Relaxed point defects in Nb5N6 (P63/mcm)

Each is one defect in a periodic cell, named by the atoms that it adds and removes. Nearby atoms may have rearranged, and its site needn't be the most stable one. Unless it was free, the lattice is the bulk crystal's, which may come from another functional.

One interstitial Ar atom (ArN36Nb30), relaxed in r2SCAN with the lattice free:
67
Lattice="-7.8612 -4.5387 0 7.8614 -4.539 -0.0005 -0.0004 0.0006 10.4906" pbc="T T T"
Nb -2.517 -7.522 0.001
Nb -0.099 -6.125 0.001
Nb -5.238 -5.953 0.001
Ar 2.623 -4.554 0.001
Nb -5.239 -3.155 0.001
Nb -0.097 -2.985 0.001
Nb -2.52 -1.585 0.001
N 0.907 -7.525 1.285
N 6.053 -4.554 1.285
N 0.907 -1.583 1.285
N 3.61 -6.266 1.389
N -1.738 -6.078 1.359
N -4.38 -4.554 1.358
N 0.646 -4.554 1.39
N -1.738 -3.029 1.358
N 3.61 -2.843 1.39
Nb -0.843 -7.629 2.643
Nb -6.17 -4.554 2.643
Nb -0.843 -1.478 2.643
Nb -3.458 -6.008 2.69
Nb 1.769 -6.033 2.658
Nb -0.939 -4.554 2.69
Nb 4.33 -4.554 2.658
Nb -3.458 -3.099 2.69
Nb 1.769 -3.075 2.658
N 0.897 -7.542 3.974
N -1.72 -6.11 4.004
N 3.516 -6.101 3.987
N -4.416 -4.554 4.004
N 0.836 -4.554 3.987
N 6.073 -4.554 3.974
N -1.72 -2.997 4.004
N 3.515 -3.007 3.988
N 0.897 -1.566 3.974
Nb 0.003 -6.066 5.246
Nb -5.239 -3.039 5.246
Nb 0.004 -3.042 5.247
Nb 5.242 -3.042 5.246
Nb -2.62 -1.527 5.246
Nb 2.622 -1.53 5.246
N -0.896 -7.537 6.488
N -3.514 -6.105 6.518
N 1.729 -6.101 6.505
N -6.062 -4.554 6.488
N -0.828 -4.554 6.518
N 4.409 -4.554 6.505
N -3.514 -3.004 6.519
N 1.729 -3.007 6.505
N -0.897 -1.572 6.488
Nb 0.842 -7.639 7.802
Nb -1.773 -6.017 7.849
Nb 3.476 -6.033 7.834
Nb -4.308 -4.554 7.85
Nb 0.915 -4.554 7.834
Nb 6.184 -4.554 7.802
Nb -1.774 -3.091 7.85
Nb 3.476 -3.075 7.834
Nb 0.842 -1.47 7.803
N -0.878 -7.568 9.133
N 1.634 -6.266 9.102
N -6.098 -4.554 9.134
N 4.599 -4.554 9.102
N 1.634 -2.843 9.103
N -0.878 -1.54 9.135
N -3.523 -6.121 9.207
N -0.808 -4.554 9.207
N -3.523 -2.987 9.207
